Relaxed structures: β-In0.25Ga1.75O3/β-Al1.25In0.5Ga0.25O3 on β-Al0.25Ga1.75O3(−201)

Each layer is strained to the substrate's lattice, and an alloy is one ordered cell. In a superlattice, the layers' middles were held while the interfaces relaxed.

A superlattice of the two layers (Al15Ga24In9O72), relaxed in r2SCAN:
120
Lattice="14.6675 0 0 0 3.023 0 5.8424 0 28.688" pbc="T T T"
In 5.05 0 0.028
Ga 2.193 1.512 0.057
O 13.057 0 0.945
O 10.689 1.512 0.944
O 3.169 0 1.147
O 5.817 1.512 1.216
O 8.216 0 1.338
O 0.707 1.512 1.294
Al 14.624 0 1.827
Al 7.412 1.512 1.874
Ga 10.802 1.512 2.779
Al 3.391 0 2.948
O 10.008 0 3.44
O 2.635 1.512 3.445
O 12.475 1.512 3.46
O 14.99 0 3.615
O 7.265 1.512 3.665
O 4.925 0 3.844
In 13.103 0 4.726
Al 1.265 1.512 4.67
In 8.355 0 4.78
Al 5.57 1.512 4.778
O 1.907 0 5.638
O 14.27 1.512 5.732
O 6.499 0 5.873
O 4.193 1.512 6.025
O 9.103 1.512 5.981
O 11.467 0 6.151
Al 3.442 0 6.553
Al 10.679 1.512 6.679
Ga 14.248 1.512 7.563
Al 6.793 0 7.674
O 13.396 0 8.143
O 6.051 1.512 8.191
O 15.904 1.512 8.233
O 3.747 0 8.351
O 10.641 1.512 8.452
O 8.332 0 8.578
Al 4.671 1.512 9.398
In 11.771 0 9.505
In 16.538 0 9.485
Al 8.974 1.512 9.532
O 5.313 0 10.367
O 3.017 1.512 10.474
O 9.912 0 10.601
O 12.504 1.512 10.72
O 7.607 1.512 10.768
O 14.876 0 10.877
Al 6.842 0 11.27
Al 14.088 1.512 11.397
Ga 3.022 1.512 12.304
Al 10.238 0 12.382
O 16.824 0 12.88
O 9.514 1.512 12.917
O 4.68 1.512 12.962
O 7.133 0 13.068
O 14.063 1.512 13.165
O 11.762 0 13.291
Ga 8.065 1.512 14.144
In 5.287 0 14.244
In 15.188 0 14.231
Al 12.396 1.512 14.238
O 8.648 0 15.227
O 13.304 0 15.289
O 6.38 1.512 15.28
O 11.074 1.512 15.52
O 15.808 1.512 15.509
O 3.631 0 15.557
Ga 10.246 0 16.125
Ga 17.476 1.512 16.189
Ga 13.623 0 17.139
Ga 6.519 1.512 17.115
O 5.625 0 17.639
O 12.802 1.512 17.78
O 10.416 0 17.991
O 15.235 0 18.038
O 8.097 1.512 17.991
O 17.6 1.512 18.011
Ga 8.706 0 19.038
Ga 11.363 1.512 19.033
In 4.057 0 19.054
Ga 15.858 1.512 19.078
O 9.636 1.512 20.038
O 11.964 0 20.119
O 16.815 0 20.131
O 7.231 0 20.302
O 4.709 1.512 20.315
O 14.435 1.512 20.353
Ga 6.404 1.512 20.941
Ga 13.604 0 20.958
Ga 9.911 1.512 21.877
Ga 17.052 0 21.983
O 9.062 0 22.475
O 16.217 1.512 22.597
O 13.828 0 22.818
O 6.386 1.512 22.788
O 11.496 1.512 22.786
O 18.658 0 22.873
Ga 12.107 0 23.838
In 7.476 0 23.889
Ga 14.793 1.512 23.868
Ga 19.292 1.512 23.883
O 13.06 1.512 24.858
O 5.568 0 24.964
O 15.393 0 24.954
O 10.653 0 25.13
O 8.14 1.512 25.139
O 17.848 1.512 25.164
Ga 17.041 0 25.804
Ga 9.829 1.512 25.781
Ga 13.314 1.512 26.701
Ga 5.776 0 26.835
O 12.47 0 27.293
O 19.581 1.512 27.415
O 9.795 1.512 27.631
O 14.89 1.512 27.638
O 7.39 0 27.727
O 17.276 0 27.663
Ga 15.531 0 28.657
Al 18.235 1.512 28.678
